Relaxed structures: amorphous Al53Si28Li11Sr8 oxide

A learned potential made each cell by melting and quenching, and DFT then relaxed it at 0 K.

A cell of the glass, with its volume free (Al21Li5O59Si11Sr3), relaxed in r2SCAN+rVV10:
99
Lattice="10.8412 0 0 0 10.8412 0 0 0 10.8412" pbc="T T T"
O 0.712 1.252 0.257
O 1.141 4.025 0.38
Si 2.753 3.908 0.547
Al 9.863 1.288 0.584
O 9.662 8.214 0.667
O 3.491 5.345 0.754
Al 1.879 0.173 0.85
O 5.814 10.216 1.064
O 5.031 7.521 1.257
Al 6.439 8.574 1.276
O 9.636 5.213 1.361
O 9.253 10.744 1.48
O 9.252 2.573 1.571
O 0.834 9.696 1.592
O 3.137 2.899 1.725
Si 10.026 9.338 1.723
Sr 6.854 1.61 1.795
Si 9.316 3.976 2.356
Li 4.56 10.48 2.364
O 2.716 0.249 2.455
Li 10.505 6.658 2.532
Li 3.855 6.88 2.593
O 7.239 8.439 2.785
O 7.738 4.001 2.96
Al 3.281 1.878 3.09
O 9.969 8.589 3.173
Al 1.697 9.772 3.159
O 4.956 1.309 3.38
O 2.446 8.238 3.426
O 10.335 3.958 3.614
Al 8.469 7.913 3.836
O 8.704 6.146 3.953
O 0.738 6.331 4.246
O 2.402 2.541 4.425
Si 7.666 4.907 4.355
O 0.878 10.611 4.355
O 3.423 6.174 4.543
O 6.101 5.34 4.633
Si 2.059 7.18 4.62
Li 9.428 2.556 4.658
O 9.12 0.418 4.831
Al 5.461 1.007 5.029
Al 10.413 5.15 5.052
Si 10.626 0.233 5.406
Si 4.873 6.181 5.375
O 8.591 4.135 5.453
O 5.264 7.73 5.47
O 6.465 10.38 5.492
O 6.775 2.026 5.552
O 8.152 8.111 5.561
O 0.094 1.839 5.724
Si 1.479 2.724 5.699
O 3.983 0.632 5.793
Al 7.788 0.649 5.925
O 1.934 7.939 6.049
Al 6.548 8.729 5.996
O 0.951 4.222 6.052
O 9.881 6.111 6.522
O 10.816 10.143 6.699
O 4.464 5.518 6.807
Li 2.462 5.392 6.882
O 2.253 2.106 7.064
Al 8.351 7.088 7.093
Al 1.347 9.201 7.106
Si 3.386 0.89 7.229
O 7.245 5.739 7.399
O 8.468 0.913 7.483
O 6.998 8.362 7.668
O 2.673 10.31 7.703
Sr 8.022 3.415 7.753
Al 5.689 5.399 8.091
Al 10.465 5.922 8.141
O 1.396 6.134 8.291
O 4.391 1.307 8.391
O 5.804 3.806 8.749
O 9.35 7.238 8.659
O 1.331 8.684 8.83
Si 8.439 0.372 9.026
Sr 0.867 2.589 9.117
Al 6.114 8.216 9.139
O 10.132 4.57 9.216
Al 3.089 9.403 9.314
O 4.86 9.412 9.263
O 9.342 9.924 9.297
O 5.344 6.593 9.357
O 6.931 0.153 9.46
Al 4.733 2.656 9.478
Si 1.567 7.198 9.51
O 9.148 1.635 9.837
O 3.169 3.345 9.896
O 3.049 7.628 10.031
Al 8.939 8.384 9.956
Al 5.373 0.052 10.291
O 7.232 8.245 10.492
O 3.081 10.588 10.568
O 0.641 6.67 10.676
O 5.33 1.759 10.827
Al 10.703 5.115 10.837
Al 4.32 6.641 10.814

A cell of the glass, with its volume free (Al22Li4O62Si12Sr3), relaxed in r2SCAN+rVV10:
103
Lattice="10.7652 0 0 0 10.7652 0 0 0 10.7652" pbc="T T T"
O 7.661 8.867 0.014
Li 6.527 1.087 0.109
O 1.233 2.78 0.156
O 1.751 5.447 0.293
O 6.349 6.873 0.43
O 4.791 9.247 0.44
O 9.226 6.659 0.612
Si 8.846 9.793 0.681
Al 5.049 5.788 0.838
Si 3.433 8.522 0.836
O 9.495 2.971 0.961
O 8.147 0.411 1.113
Al 6.22 8.526 1.056
O 2.803 0.765 1.205
Li 1.226 10.068 1.191
O 3.717 6.914 1.345
Li 1.95 4.044 1.597
O 0.512 7.143 1.834
O 5.496 1.132 1.86
Al 9.239 1.562 1.927
O 5.642 4.686 2.018
O 9.285 8.912 1.995
Si 9.686 7.342 2.082
Si 3.906 1.276 2.282
O 2.707 8.857 2.285
O 10.599 0.51 2.403
O 3.723 2.937 2.537
Al 2.13 6.931 2.619
O 6.176 8.645 2.765
O 2.026 5.24 3.064
Al 6.65 1.366 3.204
Si 4.976 3.865 3.223
O 8.261 2.008 3.251
O 9.098 6.738 3.465
O 3.63 0.453 3.65
Al 2.975 9.537 3.937
Si 0.187 0.306 3.975
O 5.885 2.77 4.004
O 6.498 0.032 4.313
Si 6.077 9.244 4.255
O 1.318 10.018 4.348
O 0.61 1.829 4.434
O 4.443 4.884 4.377
O 2.255 7.647 4.351
Al 2.719 4.686 4.52
O 4.542 9.145 4.93
O 9.67 0.048 4.977
Al 8.463 7.162 5.015
O 2.73 3.113 5.245
O 7.119 8.324 5.166
Sr 8.907 2.585 5.481
Si 1.494 2.232 5.733
Sr 4.668 1.618 5.825
O 1.833 5.527 5.854
Si 2.238 7.135 5.903
O 9.544 8.093 6.172
O 7.797 6.235 6.427
O 3.734 7.283 6.439
Al 9.598 9.85 6.388
O 2.218 1.006 6.504
O 0.427 3.102 6.582
O 7.06 1.539 6.697
O 1.235 7.761 7.02
Al 4.537 8.817 7.002
Al 0.958 4.635 7.242
Al 7.56 8.022 7.191
O 7.996 9.845 7.191
O 5.332 10.426 7.172
O 10.248 5.606 7.381
Si 6.812 0.166 7.544
Sr 5.184 5.705 7.496
O 8.253 3.599 7.591
O 0.012 10.331 7.649
O 5.927 7.97 7.735
Al 1.856 10.634 7.728
Al 8.531 5.266 7.845
Al 10.391 7.346 7.769
O 2.993 9.343 7.913
O 5.379 3.263 8.051
Al 7.095 2.542 8.335
O 2.214 4.367 8.364
O 8.743 7.628 8.555
O 7.044 0.798 9.011
Al 2.203 8.008 8.956
O 3.408 6.777 9.082
Al 10.566 0.404 9.254
O 1.587 0.583 9.317
O 9.974 2.009 9.345
O 7.513 5.562 9.257
O 0.537 7.281 9.331
Si 5.065 3.248 9.671
Al 2.777 5.286 9.692
O 3.981 2.137 9.976
O 10.219 4.648 9.953
Al 7.869 7.062 10.122
O 6.594 3 10.171
O 4.46 4.704 10.245
Si 10.478 3.122 10.432
Al 2.438 1.598 10.482
O 10.114 10.055 10.495
O 2.253 8.8 10.562
Li 7.997 4.212 10.742
Al 0.191 6.142 10.688

A cell of the glass, with its volume free (Al22Li4O61Si11Sr4), relaxed in r2SCAN+rVV10:
102
Lattice="11.2849 0 0 0 11.2849 0 0 0 11.2849" pbc="T T T"
Al 7.395 9.368 0.083
Al 4.205 9.148 0.424
O 5.918 8.663 0.605
O 0.434 1.733 0.667
Al 10.412 4.955 1.017
O 3.018 5.875 1.025
Li 9.441 1.332 1.127
O 1.864 11.074 1.286
O 7.201 0.647 1.394
O 8.861 4.322 1.381
O 4.611 1.426 1.524
O 10.066 6.661 1.458
O 8.203 9.61 1.639
Al 8.816 7.915 1.743
Si 0.791 0.832 1.987
O 6.558 3.191 1.958
O 0.639 4.851 1.989
Si 6.096 1.666 2.094
O 4.067 8.616 2.146
O 10.712 0.035 2.339
Si 2.04 5.725 2.322
Al 5.797 8.429 2.413
O 7.268 7.341 2.64
Al 8.03 3.755 2.774
O 1.382 7.191 2.755
Al 7.451 10.811 2.767
Al 10.957 6.978 2.968
O 10.09 8.528 3.068
O 1.453 1.601 3.249
Sr 2.244 9.482 3.281
O 9.066 2.506 3.418
O 6.139 9.809 3.492
O 6.273 1.04 3.602
O 2.84 5.143 3.559
Al 10.229 10.202 3.592
O 8.705 11.006 3.999
O 7.542 4.782 4.056
Sr 0.035 3.497 4.193
O 10.38 5.846 4.171
Al 7.32 6.476 4.217
O 3.621 11.219 4.235
Al 2.762 1.437 4.519
Al 5.313 11.115 4.502
Al 8.898 1.361 4.704
O 3.661 2.851 4.846
O 0.251 10.361 4.778
O 5.785 6.778 4.982
Al 3.098 4.439 5.144
O 8.496 7.261 5.322
O 10.449 1.389 5.491
Li 6.962 3.576 5.491
Si 9.81 6.336 5.643
Si 0.338 0.325 5.848
O 1.682 1.196 5.889
O 7.696 1.777 5.894
O 1.485 4.584 5.861
O 5.78 11.261 6.159
O 4.046 5.3 6.444
Si 5.534 6.085 6.416
O 11.065 7.058 6.359
O 9.361 5.08 6.549
Li 7.993 8.646 6.547
Si 7.17 0.504 6.772
O 6.652 4.971 6.818
O 8.212 10.509 6.803
Al 0.997 5.903 6.931
O 0.184 10.969 7.338
Li 0.875 3.159 7.553
O 2.162 7.036 7.635
O 5.217 7.117 7.619
Al 8.132 4.93 7.789
Al 3.696 6.364 8.047
O 0.49 4.851 8.231
O 7.305 0.831 8.361
O 8.302 8.561 8.51
Al 8.338 10.336 8.593
Si 11.13 0.338 8.804
O 10.969 1.957 8.824
O 8.452 3.575 8.782
Sr 0.972 8.672 9.048
O 7.867 6.049 9.183
O 9.873 10.771 9.294
O 10.291 7.066 9.418
Si 8.706 7.381 9.53
Al 9.751 2.915 9.715
Al 11.283 5.619 9.652
O 3.706 5.787 9.699
O 1.099 11.136 9.727
Al 7.311 1.028 10.135
O 7.42 10.543 10.164
O 5.785 1.785 10.532
O 1.227 6.472 10.522
O 3.097 1.723 10.644
O 10.513 4.36 10.621
O 8.688 1.946 10.747
Si 2.813 6.529 10.829
O 3.13 8.145 10.762
Sr 7.045 4.137 10.884
Al 1.702 0.807 11.043
O 8.395 7.912 11.09
O 4.367 10.75 11.066
Si 4.456 1.078 11.196

A cell of the glass, with its volume free (Al21Li5O59Si11Sr3), relaxed in r2SCAN+rVV10:
99
Lattice="10.6026 0 0 0 10.6026 0 0 0 10.6026" pbc="T T T"
O 6.808 0.123 0.152
Si 10.337 6.251 0.321
O 8.958 3.575 0.455
Al 10.321 2.326 0.599
O 0.154 7.801 0.617
Li 7.08 4.258 0.777
O 1.067 1.066 0.872
O 3.074 5.389 0.996
Li 2.541 7.338 1.025
O 5.29 3.436 1.333
O 5.757 6.352 1.259
Al 4.66 5.079 1.601
O 10.119 5.541 1.753
Si 6.739 10.448 1.819
Li 2.299 2.035 2.085
Sr 7.883 7.158 2.053
Al 9.195 4.061 2.222
O 6.699 1.399 2.272
O 10.032 2.479 2.32
O 8.015 9.622 2.298
O 5.322 9.735 2.338
O 4.019 1.35 2.403
Sr 10.427 10.172 2.428
Si 5.401 2.325 2.527
O 7.546 4.526 2.614
Al 2.328 5.219 2.596
O 1.728 3.617 2.85
O 2.011 6.868 2.974
O 2.631 9.632 3.053
Si 4.05 10.431 3.163
O 4.086 5.074 3.298
Al 0.44 2.932 3.83
O 5.538 2.817 4.047
Al 1.88 8.222 4.029
O 9.554 4.064 4.151
O 0.338 1.175 4.312
Al 7.658 4.616 4.372
O 0.101 8.243 4.392
O 8.134 6.388 4.501
O 4.489 0.253 4.674
Si 4.503 4.905 4.858
O 6.056 5.349 5.065
Al 9.564 7.207 5.243
O 8.113 1.115 5.409
Al 4.58 1.916 5.389
O 3.792 3.568 5.442
O 1.029 3.764 5.404
O 2.849 8.413 5.459
Al 9.832 0.971 5.6
O 3.606 5.94 5.73
O 7.919 3.69 5.932
Al 6.908 6.873 5.899
Al 9.932 4.059 6.006
O 8.228 8.179 6.04
O 5.403 7.828 6.16
Si 3.802 7.443 6.277
Li 5.229 9.835 6.278
Si 7.43 2.171 6.431
Al 2.346 3.327 6.429
O 9.895 5.865 6.441
O 3.048 1.668 6.546
O 5.865 1.721 6.576
O 10.163 2.338 6.732
O 9.847 10.435 7.001
Al 8.73 9.144 7.375
O 7.413 6.012 7.521
O 5.188 4.192 7.728
O 3.275 7.29 7.837
Al 2.882 0.661 7.932
O 3.789 9.779 7.939
O 7.924 2.154 8
O 2.048 4.193 7.958
Al 10.13 1.205 8.108
Al 9.18 6.184 8.158
O 9.751 7.922 8.212
Li 3.719 5.382 8.31
O 7.381 9.724 8.318
Si 6.267 5.132 8.414
O 1.219 0.916 8.492
O 9.931 4.332 8.451
Si 3.162 8.569 8.872
Sr 5.672 2.057 9.137
Si 0.904 4.365 9.073
O 5.394 6.237 9.171
O 1.641 8.929 9.247
Al 8.637 3.259 9.307
O 7.121 4.192 9.448
O 3.455 1.431 9.455
Al 10.584 8.639 9.647
O 9.616 1.75 9.666
O 0.938 5.764 9.881
Si 7.653 9.586 9.909
Al 1.85 1.561 10.021
O 9.009 6.229 9.995
O 9.273 9.722 10.122
O 1.09 3.196 10.196
O 3.96 8.239 10.253
Al 5.482 7.366 10.458
O 7.001 8.229 10.503

A cell of the glass, with its volume free (Al22Li4O62Si12Sr3), relaxed in r2SCAN+rVV10:
103
Lattice="10.9464 0 0 0 10.9464 0 0 0 10.9464" pbc="T T T"
Li 6.756 8.817 0.044
O 5.887 4.216 0.106
Al 10.124 5.224 0.309
Al 0.915 7.916 0.302
O 2.168 1.817 0.355
Al 1.588 3.491 0.504
Al 4.281 4.669 0.716
O 1.182 9.519 1.016
Al 2.146 0.019 1.066
O 8.471 5.089 1.065
Si 3.914 7.568 1.237
O 0.087 6.456 1.29
O 2.326 7.128 1.343
O 4.76 6.214 1.395
O 9.593 10.557 1.476
O 6.793 9.976 1.718
O 4.051 3.594 2.164
O 1.443 4.064 2.194
Al 8.116 0.028 2.3
Sr 6.452 2.99 2.448
O 4.063 8.683 2.414
Al 1.374 6.026 2.521
O 8.232 7.603 2.56
O 2.402 0.479 2.668
Al 8.372 5.888 2.69
O 8.457 1.619 3.005
Al 7.091 8.797 3.015
Si 2.797 3.9 3.161
Sr 10.387 9.08 3.278
O 7.081 5.059 3.534
O 9.809 5.44 3.571
O 2.738 5.456 3.605
O 7.996 10.096 3.903
Si 4.366 8.742 4
O 0.717 6.963 4.214
O 5.903 8.33 4.178
Al 2.466 10.864 4.245
O 10.625 0.417 4.278
Si 9.483 1.555 4.313
O 2.712 2.923 4.414
O 4.033 10.193 4.611
O 10.135 2.944 4.725
O 3.469 7.697 4.835
Li 3.965 5.948 4.868
Si 10.294 6.173 4.9
O 1.396 9.521 4.873
O 6.082 3.21 4.951
Si 6.616 4.774 5.098
O 9.256 7.327 5.35
Al 1.832 7.873 5.319
O 8.501 1.123 5.615
O 5.53 5.796 5.635
Al 7.395 10.602 5.566
O 1.96 0.848 5.685
Li 6.25 7.503 5.883
Al 0.37 10.701 5.924
O 5.945 0.494 6
Si 2.489 2.394 5.963
O 7.864 4.842 6.142
O 9.941 9.624 6.057
Al 10.642 3.586 6.231
O 10.781 5.326 6.168
Al 5.614 2.176 6.319
O 7.444 9.002 6.333
Si 8.968 8.461 6.532
Li 4.396 10.503 6.556
O 3.917 2.333 6.652
O 1.372 3.293 6.713
O 1.784 7.442 7.011
O 10.759 0.939 7.209
Al 9.094 1.396 7.277
O 9.397 3.13 7.475
Al 7.847 3.999 7.643
O 6.457 2.844 7.744
O 1.115 9.836 7.782
O 9.182 7.918 7.994
O 7.977 0.447 8.113
Si 2.018 8.545 8.204
O 3.548 9.142 8.245
Al 0.736 0.401 8.606
Sr 1.131 5.329 8.626
O 2.178 1.346 8.753
O 7.518 4.379 9.297
O 5.899 10.261 9.415
Si 7.252 0.191 9.527
Al 6.175 2.962 9.609
Al 9.058 7.465 9.633
O 1.61 7.767 9.582
O 10.003 6.014 9.722
Al 4.347 9.597 9.742
O 4.502 2.3 9.789
O 10.746 0.172 10.036
Si 3.176 1.469 9.996
O 7.075 1.595 10.332
O 7.472 7.104 10.33
O 8.266 10.093 10.289
O 3.395 10.853 10.615
O 2.822 4.515 10.717
Al 7.256 5.408 10.682
O 10.142 8.515 10.682
O 0.086 3.85 10.752
O 4.411 8.283 10.839
Si 9.804 10.123 10.871

A cell of the glass, with its volume free (Al21Li5O59Si11Sr3), relaxed in r2SCAN+rVV10:
99
Lattice="10.4917 0 0 0 10.4917 0 0 0 10.4917" pbc="T T T"
Si 2.854 3.225 0.1
Al 3.901 6.001 0.116
O 7.198 9.416 0.064
O 8.69 7.295 0.226
Li 6.638 7.175 0.389
O 9.986 9.485 0.379
Al 10.135 6.297 0.526
O 2.804 4.694 0.744
Si 8.563 8.828 0.738
O 7.436 5.319 0.868
Si 1.646 0.949 1.199
Si 6.178 4.423 1.328
O 2.316 2.419 1.441
Sr 4.953 9.555 1.366
O 2.6 10.206 1.397
O 6.614 2.909 1.589
O 3.598 6.798 1.873
Sr 1.434 8.22 2.143
O 0.374 0.967 2.207
O 10.364 6.193 2.228
O 6.12 7.527 2.26
O 8.34 8.867 2.33
O 5.326 5.014 2.633
Li 7.86 6.938 2.719
O 10.114 3.471 2.848
Si 4.936 6.643 2.812
Al 6.86 2.003 3.031
O 5.574 0.876 3.178
O 8.535 1.181 3.188
Si 10.03 1.929 3.165
Sr 2.655 4.356 3.36
Al 9.956 5.112 3.554
Al 8.877 9.843 3.625
O 8.203 5.413 3.836
O 0.001 9.324 3.904
O 3.938 9.428 4.011
Al 4.408 0.578 4.441
O 6.891 3.045 4.443
O 4.531 6.899 4.372
O 2.885 1.615 4.531
O 0.123 1.646 4.713
O 0.784 5.347 4.663
O 2.064 7.658 4.691
Si 7.774 4.318 4.955
Si 3.632 8.152 4.969
O 7.894 9.746 5.062
Si 1.596 1.196 5.405
Al 0.653 8.632 5.374
O 9.236 3.904 5.497
Li 7.128 0.852 5.656
O 1.642 10.117 5.81
O 5.227 0.937 5.969
O 9.616 7.97 6.033
O 6.787 4.894 6.127
O 3.053 5.234 6.106
Al 1.518 6.042 6.084
O 7.097 7.491 6.122
Li 5.661 2.983 6.16
Si 8.184 8.694 6.264
Al 9.844 2.528 6.39
O 3.823 8.593 6.525
O 8.319 1.705 6.697
O 1.219 2.099 6.74
O 1.362 7.759 7.039
Si 6.777 6.232 7.062
Al 4.006 5.128 7.527
Al 2.285 9.422 7.482
Al 4.904 0.5 7.636
O 5.259 6.465 7.6
Li 9.666 6.833 7.632
O 4.832 3.634 7.748
O 0.735 5.567 7.739
O 8.123 9.305 7.741
O 3.174 0.575 7.906
O 9.819 3.013 8.145
O 0.76 10.324 8.147
O 7.853 6.069 8.276
Al 1.714 1.448 8.437
Al 8.17 2.179 8.386
O 5.522 9.497 8.389
Al 4.578 7.992 8.509
O 6.22 1.355 8.585
Al 1.785 7.015 8.717
Al 0.393 4.215 8.802
O 3.152 5.848 8.911
O 2.884 8.467 8.872
Al 7.156 10.171 8.942
Al 5.523 3.049 9.249
O 1.843 3.207 9.225
O 7.303 3.5 9.206
O 8.631 0.791 9.351
Al 10.201 0.034 9.52
Al 8.034 5.015 9.707
O 9.783 4.869 10.03
O 4.124 2.356 10.114
O 4.953 7.381 10.141
O 1.026 1.087 10.173
O 0.998 7.037 10.26
O 5.234 4.614 10.477
